Relaxed surfaces of SnNi6Sb (Pmm2)

Miller indices refer to the conventional cell with roughly a = 5.3 Å, b = 4.2 Å, c = 4.5 Å. A slab's termination, or an adsorbate's site, needn't be the most stable one. Unless it was free, the lattice is the bulk crystal's, which may come from another functional.

A (001) slab (12 Ni, 2 Sb and 2 Sn atoms), relaxed in RPBE with the first 8 atoms held:
16
Lattice="4.322 0 0 0 5.3807 0 0 0 21.8542" pbc="T T F"
Sb 2.161 2.69 5.837
Ni 2.161 0 6.119
Ni 0 1.335 6.605
Ni 0 4.046 6.605
Ni 2.161 1.362 8.17
Ni 2.161 4.019 8.17
Ni 0 2.69 8.816
Sn 0 0 8.875
Ni 2.161 0 10.536
Sb 2.161 2.69 10.466
Ni 0 1.332 11.19
Ni 0 4.049 11.19
Ni 2.161 1.384 12.74
Ni 2.161 3.997 12.74
Ni 0 2.69 13.259
Sn 0 0 13.544

A (001) slab with H added as an adsorbate (1 H, 24 Ni, 4 Sb and 4 Sn atoms), relaxed in RPBE with the first 16 atoms held:
33
Lattice="4.322 5.3807 0 -4.322 5.3807 0 0 0 21.8542" pbc="T T F"
Sb -2.161 2.69 5.837
Sb 2.161 2.69 5.837
Ni -2.161 5.381 6.119
Ni 2.161 5.381 6.119
Ni 0 1.335 6.605
Ni 0 4.046 6.605
Ni 0 6.716 6.605
Ni 0 9.426 6.605
Ni -2.161 4.019 8.17
Ni 2.161 4.019 8.17
Ni -2.161 6.743 8.17
Ni 2.161 6.743 8.17
Ni 0 2.69 8.816
Ni 0 8.071 8.816
Sn 0 0 8.875
Sn 0 5.381 8.875
Sb 2.159 2.69 10.463
Ni -2.165 5.389 10.548
Ni 2.157 5.372 10.548
Sb 2.157 8.071 10.461
Ni -0.008 1.338 11.189
Ni -0.008 4.042 11.188
Ni -0.004 6.72 11.195
Ni -0.004 9.421 11.195
Ni -2.154 3.991 12.739
Ni 2.168 6.769 12.739
Ni 2.16 4.008 12.766
Ni -2.162 6.752 12.766
Ni 0.007 2.69 13.317
Ni 0.035 8.07 13.287
Sn -0.007 5.388 13.538
Sn 4.315 5.372 13.538
H 1.705 2.69 13.742

A (001) slab with H added as an adsorbate (1 H, 24 Ni, 4 Sb and 4 Sn atoms), relaxed in RPBE with the first 16 atoms held:
33
Lattice="4.322 5.3807 0 -4.322 5.3807 0 0 0 21.8542" pbc="T T F"
Sn 0 0 5.819
Sn 0 5.381 5.819
Ni 0 2.69 6.084
Ni 0 8.071 6.084
Ni -2.161 3.996 6.598
Ni 2.161 3.996 6.598
Ni -2.161 6.766 6.598
Ni 2.161 6.766 6.598
Ni 0 1.355 8.167
Ni 0 4.025 8.167
Ni 0 6.736 8.167
Ni 0 9.406 8.167
Ni -2.161 5.381 8.794
Ni 2.161 5.381 8.794
Sb -2.161 2.69 8.875
Sb 2.161 2.69 8.875
Ni -0.004 2.698 10.535
Sn -0.002 5.382 10.464
Sn 4.319 5.382 10.461
Ni -0.004 8.066 10.535
Ni -2.169 3.997 11.185
Ni 2.159 4 11.186
Ni -2.169 6.766 11.185
Ni 2.159 6.763 11.186
Ni 0.009 1.327 12.738
Ni 0.009 9.438 12.737
Ni -0.001 4.039 12.762
Ni -0.001 6.725 12.762
Ni 2.196 5.382 13.244
Ni -2.149 5.382 13.281
Sb 2.154 2.704 13.517
Sb 2.153 8.06 13.517
H -0.465 5.382 13.702

A (001) slab with Cl added as an adsorbate (1 Cl, 24 Ni, 4 Sb and 4 Sn atoms), relaxed in RPBE with the first 16 atoms held:
33
Lattice="4.322 5.3807 0 -4.322 5.3807 0 0 0 21.8542" pbc="T T F"
Sn 0 0 5.819
Sn 0 5.381 5.819
Ni 0 2.69 6.084
Ni 0 8.071 6.084
Ni -2.161 3.996 6.598
Ni 2.161 3.996 6.598
Ni -2.161 6.766 6.598
Ni 2.161 6.766 6.598
Ni 0 1.355 8.167
Ni 0 4.025 8.167
Ni 0 6.736 8.167
Ni 0 9.406 8.167
Ni -2.161 5.381 8.794
Ni 2.161 5.381 8.794
Sb -2.161 2.69 8.875
Sb 2.161 2.69 8.875
Sn 0.005 5.381 10.469
Sn 4.321 5.381 10.457
Ni 0.003 2.712 10.551
Ni 0.003 8.049 10.551
Ni -2.163 4.003 11.158
Ni 2.17 4.012 11.192
Ni 2.17 6.749 11.192
Ni -2.163 6.758 11.158
Ni -0.011 1.317 12.736
Ni -0.011 9.445 12.736
Ni -0.004 4.033 12.762
Ni -0.004 6.728 12.762
Ni -2.227 5.381 13.226
Ni 2.201 5.381 13.35
Sb -2.155 2.717 13.468
Sb -2.155 8.044 13.468
Cl 0.282 5.381 14.727

A (001) slab with Cl added as an adsorbate (1 Cl, 24 Ni, 4 Sb and 4 Sn atoms), relaxed in RPBE with the first 16 atoms held:
33
Lattice="4.322 5.3807 0 -4.322 5.3807 0 0 0 21.8542" pbc="T T F"
Sn 0 0 5.819
Sn 0 5.381 5.819
Ni 0 2.69 6.084
Ni 0 8.071 6.084
Ni -2.161 3.996 6.598
Ni 2.161 3.996 6.598
Ni -2.161 6.766 6.598
Ni 2.161 6.766 6.598
Ni 0 1.355 8.167
Ni 0 4.025 8.167
Ni 0 6.736 8.167
Ni 0 9.406 8.167
Ni -2.161 5.381 8.794
Ni 2.161 5.381 8.794
Sb -2.161 2.69 8.875
Sb 2.161 2.69 8.875
Sn 0 0 10.456
Ni 0 2.71 10.546
Sn 0 5.381 10.466
Ni 0 8.052 10.546
Ni -2.169 4.008 11.179
Ni 2.169 4.008 11.179
Ni -2.169 6.754 11.179
Ni 2.169 6.754 11.179
Ni 0 1.306 12.741
Ni 0 4.014 12.744
Ni 0 6.747 12.744
Ni 0 9.455 12.741
Ni -2.191 5.381 13.303
Ni 2.191 5.381 13.303
Sb -2.161 2.69 13.473
Sb 2.161 2.69 13.473
Cl 0 5.381 14.679

A (001) slab with Cl added as an adsorbate (1 Cl, 24 Ni, 4 Sb and 4 Sn atoms), relaxed in RPBE with the first 16 atoms held:
33
Lattice="4.322 5.3807 0 -4.322 5.3807 0 0 0 21.8542" pbc="T T F"
Sb -2.161 2.69 5.837
Sb 2.161 2.69 5.837
Ni -2.161 5.381 6.119
Ni 2.161 5.381 6.119
Ni 0 1.335 6.605
Ni 0 4.046 6.605
Ni 0 6.716 6.605
Ni 0 9.426 6.605
Ni -2.161 4.019 8.17
Ni 2.161 4.019 8.17
Ni -2.161 6.743 8.17
Ni 2.161 6.743 8.17
Ni 0 2.69 8.816
Ni 0 8.071 8.816
Sn 0 0 8.875
Sn 0 5.381 8.875
Sb -2.157 2.69 10.471
Sb 2.159 2.69 10.455
Ni -2.159 5.345 10.573
Ni 2.163 5.417 10.573
Ni 0.013 1.354 11.186
Ni 0.013 4.026 11.186
Ni -0.01 6.731 11.166
Ni -0.01 9.411 11.166
Ni 2.152 3.986 12.738
Ni -2.17 6.775 12.738
Ni -2.17 4.018 12.779
Ni 2.152 6.744 12.779
Ni -0.057 8.071 13.285
Ni 0.025 2.69 13.381
Sn 0.002 5.395 13.478
Sn 0.002 10.747 13.478
Cl -1.942 2.69 14.743

A (001) slab with Cl added as an adsorbate (1 Cl, 24 Ni, 4 Sb and 4 Sn atoms), relaxed in RPBE with the first 16 atoms held:
33
Lattice="4.322 5.3807 0 -4.322 5.3807 0 0 0 21.8542" pbc="T T F"
Sb -2.161 2.69 5.837
Sb 2.161 2.69 5.837
Ni -2.161 5.381 6.119
Ni 2.161 5.381 6.119
Ni 0 1.335 6.605
Ni 0 4.046 6.605
Ni 0 6.716 6.605
Ni 0 9.426 6.605
Ni -2.161 4.019 8.17
Ni 2.161 4.019 8.17
Ni -2.161 6.743 8.17
Ni 2.161 6.743 8.17
Ni 0 2.69 8.816
Ni 0 8.071 8.816
Sn 0 0 8.875
Sn 0 5.381 8.875
Sb -2.148 2.694 10.47
Sb 2.146 2.693 10.471
Ni -2.158 5.381 10.534
Ni 2.157 5.382 10.535
Ni -0.001 9.408 11.15
Ni -0.001 1.341 11.22
Ni -0.001 4.028 11.244
Ni -0.001 6.726 11.165
Ni -2.167 4.025 12.741
Ni 2.166 4.025 12.743
Ni -2.16 6.762 12.73
Ni 2.159 6.763 12.727
Ni 0 8.075 13.235
Ni -0.004 2.735 13.434
Sn 0.001 5.421 13.537
Sn 0 10.724 13.523
Cl -0.04 1.963 15.524
